Relaxed structures: Fm-3m LaH2(110) on Fm-3m TiC(100)

5 cells of LaH2(110) on 12 of TiC(100), with [1-1-1] along [01-2]; the film is strained by +2.7% and −3.2% in the plane and −0.6% along its normal. The learned potential PET-MAD placed the film on the substrate, for up to three pairs of terminations. DFT then relaxed up to 6 Å on each side of the interface, with the rest of the substrate held and the rest of the film rigid, and the same atoms of each slab alone.

The interface (72 C, 60 H, 30 La and 72 Ti atoms), relaxed in r2SCAN+rVV10:
234
Lattice="3.0589 9.1767 0 -12.2356 0 0 0 0 38.4" pbc="T T F"
C -9.178 0 7.447
C -6.119 0 7.447
C -3.06 0 7.447
C -0.001 0 7.447
C -9.178 3.059 7.447
C -6.119 3.059 7.447
C -3.06 3.059 7.447
C -0.001 3.059 7.447
C -9.178 6.118 7.447
C -6.119 6.118 7.447
C -3.06 6.118 7.447
C -0.001 6.118 7.447
Ti -10.708 1.53 7.548
Ti -7.649 1.53 7.548
Ti -4.59 1.53 7.548
Ti -1.531 1.53 7.548
Ti -7.649 4.589 7.548
Ti -4.59 4.589 7.548
Ti -1.531 4.589 7.548
Ti 1.528 4.589 7.548
Ti -7.649 7.648 7.548
Ti -4.59 7.648 7.548
Ti -1.531 7.648 7.548
Ti 1.528 7.648 7.548
Ti -9.178 0.002 9.637
Ti -6.119 0.002 9.637
Ti -3.06 0.002 9.637
Ti -0.001 0.002 9.637
C -10.708 1.529 9.62
C -7.649 1.529 9.62
C -4.59 1.529 9.62
C -1.531 1.529 9.62
Ti -9.178 3.061 9.637
Ti -6.119 3.061 9.637
Ti -3.06 3.061 9.637
Ti -0.001 3.061 9.637
C -7.649 4.588 9.62
C -4.59 4.588 9.62
C -1.531 4.588 9.62
C 1.528 4.588 9.62
Ti -9.178 6.12 9.637
Ti -6.119 6.12 9.637
Ti -3.06 6.12 9.637
Ti -0.001 6.12 9.637
C -7.649 7.647 9.62
C -4.59 7.647 9.62
C -1.531 7.647 9.62
C 1.528 7.647 9.62
C -9.177 -0.001 11.773
C -6.118 -0.001 11.773
C -3.059 -0.001 11.773
C 0 -0.001 11.773
Ti -10.707 1.532 11.781
Ti -7.648 1.532 11.781
Ti -4.589 1.532 11.781
Ti -1.53 1.532 11.781
C -9.177 3.058 11.773
C -6.118 3.058 11.773
C -3.059 3.058 11.773
C 0 3.058 11.773
Ti -7.648 4.591 11.781
Ti -4.589 4.591 11.781
Ti -1.53 4.591 11.781
Ti 1.528 4.591 11.781
C -9.177 6.117 11.773
C -6.118 6.117 11.773
C -3.059 6.117 11.773
C 0 6.117 11.773
Ti -7.648 7.65 11.781
Ti -4.589 7.65 11.781
Ti -1.53 7.65 11.781
Ti 1.528 7.65 11.781
Ti -6.112 0.002 13.928
Ti -3.057 0.002 13.941
C -10.708 1.529 13.941
Ti -9.173 3.059 13.93
Ti -6.116 3.057 13.94
Ti -3.064 3.057 13.934
Ti -0.002 3.059 13.929
Ti -9.176 6.118 13.932
Ti -6.124 6.112 13.933
Ti -3.06 6.116 13.921
Ti 0.005 6.123 13.932
Ti -6.12 9.175 13.927
Ti 3.054 9.176 13.934
C -7.643 1.529 13.956
C -4.587 1.53 13.962
C -1.534 1.53 13.959
C -7.644 4.589 13.96
C -4.594 4.586 13.955
C -1.531 4.589 13.953
C 1.531 4.59 13.95
C -7.65 7.646 13.953
C -4.59 7.646 13.952
C -1.523 7.65 13.952
C 1.529 7.647 13.96
Ti -4.603 7.65 16.049
C -0.014 0.006 16.115
Ti -10.711 1.526 16.054
Ti -7.633 1.528 16.072
Ti -4.582 1.531 16.099
Ti -1.543 1.528 16.084
C -9.164 3.049 16.1
C -3.065 3.06 16.128
C -0.008 3.068 16.108
Ti -7.633 4.574 16.09
Ti -4.614 4.586 16.084
Ti -1.523 4.583 16.056
Ti 1.529 4.596 16.067
C -9.174 6.114 16.116
C -6.123 6.117 16.15
C -3.062 6.119 16.069
C 0.006 6.115 16.138
Ti -7.649 7.637 16.076
Ti -1.5 7.646 16.072
Ti 1.523 7.66 16.094
C -6.116 9.167 16.106
C -3.051 9.173 16.107
C -3.049 -0.001 16.163
C -6.122 3.056 16.163
Ti -3.061 6.127 18.042
Ti -9.198 3.015 18.119
Ti 0.027 3.074 18.145
Ti -9.174 6.105 18.138
Ti -3.029 9.137 18.115
Ti -6.148 9.172 18.143
Ti -12.212 0.041 18.155
C -10.707 1.536 18.213
Ti -3.088 3.099 18.167
Ti -6.122 6.131 18.244
Ti 0.006 6.102 18.22
C -4.59 1.517 18.344
Ti -6.113 3.039 18.291
C -10.684 4.555 18.295
C -4.583 4.617 18.326
C -1.531 7.617 18.304
C -7.669 7.675 18.318
Ti -0.001 9.168 18.295
C -7.654 1.494 18.393
C -1.521 1.558 18.408
C -7.664 4.583 18.405
C -1.551 4.598 18.368
C 1.554 7.629 18.401
C -4.571 7.657 18.369
H -6.426 2.796 20.841
H 0.393 9.137 20.831
La -7.295 0.499 20.913
La -2.956 5.916 20.884
La -1.7 2.177 20.968
La -8.447 4.184 20.962
La 2.429 7.728 20.975
H 0.192 0.782 21.09
H -3.561 3.646 21.141
H -9.145 1.895 21.212
H -10.351 5.504 21.289
H -7.866 6.396 21.26
H -2.441 8.182 21.302
H -1.173 4.471 21.369
H -4.77 7.377 21.353
H -5.919 0.92 22.893
La -10.624 1.334 22.936
H -3.119 1.786 22.909
H -0.365 2.699 22.944
La -5.099 3.188 22.897
H -7.089 4.54 22.918
H -4.316 5.474 22.893
H -1.636 6.387 22.908
H 1.108 7.321 22.943
H -8.337 8.218 22.946
La -0.86 8.688 22.923
H -5.562 9.159 22.907
H -9.865 3.637 22.957
La 0.38 5.007 22.99
La -6.346 6.857 22.969
La -7.261 0.451 24.933
H 0.25 0.888 24.938
H -9.266 1.799 24.93
La -1.76 2.232 24.926
H -6.46 2.737 24.908
H -3.76 3.62 24.907
La -8.473 4.093 24.921
La -2.981 5.922 24.942
H -7.719 6.397 24.945
H -4.957 7.318 24.936
La 2.518 7.774 24.914
H -2.21 8.231 24.914
H 0.506 9.125 24.928
H -1.002 4.537 24.95
H 1.767 5.467 24.954
H -5.928 0.87 26.893
La -10.625 1.341 26.888
H -3.093 1.813 26.895
H -0.422 2.705 26.893
La -5.119 3.176 26.888
H -9.823 3.648 26.895
H -7.151 4.54 26.893
La 0.387 5.012 26.888
H -4.317 5.484 26.895
H -1.645 6.376 26.893
La -6.343 6.847 26.888
H 1.189 7.319 26.895
H -8.375 8.211 26.893
La -0.837 8.682 26.888
H -5.541 9.154 26.895
La -7.261 0.422 28.923
H 0.225 0.88 28.876
H -9.246 1.803 28.873
La -1.755 2.258 28.923
H -6.505 2.715 28.876
H -3.74 3.639 28.873
La -8.485 4.093 28.923
H -0.999 4.55 28.876
H 1.766 5.474 28.873
La -2.979 5.928 28.923
H -7.728 6.386 28.876
H -4.963 7.309 28.873
La 2.527 7.764 28.923
H -2.222 8.221 28.876
H 0.543 9.145 28.873
La -10.624 1.338 30.654
La -5.118 3.173 30.654
La 0.388 5.009 30.654
La -6.342 6.844 30.654
La -0.836 8.679 30.654
H -5.809 0.903 30.909
H -3.212 1.769 30.897
H -0.303 2.739 30.909
H -9.942 3.604 30.897
H -7.033 4.574 30.909
H -4.436 5.439 30.897
H -1.527 6.409 30.909
H 1.07 7.275 30.897
H -8.256 8.245 30.909
H -5.659 9.11 30.897

The strained slab of Fm-3m LaH2(110) alone (60 H and 30 La atoms), relaxed in r2SCAN+rVV10:
90
Lattice="3.0589 9.1767 0 -12.2356 0 0 0 0 23.04" pbc="T T F"
H 0.184 0.859 6.56
H -9.195 1.811 6.557
H -6.546 2.694 6.56
H -3.689 3.646 6.556
H -1.04 4.53 6.56
H 1.817 5.481 6.557
H -7.77 6.365 6.56
H -4.912 7.317 6.557
H -2.264 8.2 6.56
H 0.594 9.152 6.557
La -7.258 0.418 6.737
La -1.752 2.253 6.737
La -8.482 4.089 6.737
La -2.976 5.924 6.737
La 2.53 7.759 6.737
H -5.891 0.875 8.535
La -10.623 1.337 8.528
H -3.12 1.798 8.534
H -0.385 2.711 8.535
La -5.117 3.172 8.528
H -9.85 3.633 8.534
H -7.114 4.546 8.535
La 0.389 5.007 8.528
H -4.344 5.469 8.534
H -1.608 6.382 8.535
La -6.341 6.843 8.528
H 1.162 7.304 8.534
H -8.338 8.217 8.535
La -0.835 8.678 8.528
H -5.567 9.139 8.535
La -7.258 0.419 10.537
H 0.271 0.89 10.537
H -9.282 1.785 10.537
La -1.752 2.255 10.537
H -6.458 2.725 10.537
H -3.776 3.62 10.537
La -8.482 4.09 10.537
H -0.952 4.56 10.537
H 1.73 5.455 10.537
La -2.976 5.925 10.537
H -7.682 6.396 10.537
H -5 7.291 10.537
La 2.53 7.761 10.537
H -2.176 8.231 10.537
H 0.506 9.126 10.537
H -5.924 0.865 12.511
La -10.622 1.337 12.506
H -3.09 1.809 12.514
H -0.418 2.7 12.511
La -5.116 3.172 12.506
H -9.82 3.644 12.514
H -7.148 4.536 12.511
La 0.39 5.007 12.506
H -4.314 5.479 12.514
H -1.642 6.371 12.511
La -6.339 6.843 12.506
H 1.192 7.315 12.514
H -8.371 8.207 12.511
La -0.833 8.678 12.506
H -5.537 9.15 12.514
La -7.258 0.418 14.541
H 0.228 0.875 14.494
H -9.242 1.799 14.491
La -1.752 2.253 14.541
H -6.501 2.711 14.494
H -3.736 3.634 14.491
La -8.481 4.088 14.541
H -0.995 4.546 14.494
H 1.77 5.47 14.491
La -2.975 5.924 14.541
H -7.725 6.381 14.494
H -4.96 7.305 14.491
La 2.531 7.759 14.541
H -2.219 8.217 14.494
H 0.546 9.14 14.491
La -10.621 1.334 16.272
La -5.115 3.169 16.272
La 0.392 5.004 16.272
La -6.338 6.84 16.272
La -0.832 8.675 16.272
H -5.806 0.899 16.527
H -3.209 1.764 16.516
H -0.3 2.734 16.527
H -9.938 3.6 16.516
H -7.029 4.57 16.527
H -4.432 5.435 16.516
H -1.523 6.405 16.527
H 1.074 7.27 16.516
H -8.253 8.24 16.527
H -5.656 9.106 16.516
